Relaxed surfaces of Ga2Ti8C4Bi3 (R3m)

Miller indices refer to the conventional cell with roughly a = 6.2 Å, c = 49.9 Å. A slab's termination, or an adsorbate's site, needn't be the most stable one. Unless it was free, the lattice is the bulk crystal's, which may come from another functional.

A (0001) slab (6 Bi, 8 C, 4 Ga and 16 Ti atoms, net moment 1.4 μB), relaxed in r2SCAN:
34
Lattice="6.245 0 0 -3.1225 5.4084 0 0 0 28.4437" pbc="T T F"
Bi -1.549 2.711 7.36
Bi 1.549 2.711 7.36
Bi 0 5.394 7.36
Ti 0 1.795 9.804
Ti 3.123 1.803 9.805
Ti -1.568 4.511 9.804
Ti 1.568 4.511 9.804
C 1.563 0.902 10.92
C 4.682 0.902 10.92
C 0 3.606 10.903
C 3.123 3.604 10.92
Ti 0 0 12.062
Ti 3.123 0.001 12.053
Ti 1.562 2.703 12.053
Ti 4.683 2.703 12.053
Ga 0 1.811 14.222
Ga 3.123 1.803 14.222
Ga -1.554 4.503 14.222
Ga 1.554 4.503 14.222
Ti 0 0 16.383
Ti 3.123 0.001 16.392
Ti 1.563 2.703 16.392
Ti 4.683 2.703 16.392
C 1.563 0.902 17.524
C 4.682 0.902 17.524
C 0 3.606 17.542
C 3.123 3.604 17.524
Ti 0 1.795 18.641
Ti 3.123 1.803 18.64
Ti -1.568 4.511 18.641
Ti 1.568 4.511 18.641
Bi -1.549 2.711 21.085
Bi 1.549 2.711 21.085
Bi 0 5.394 21.085
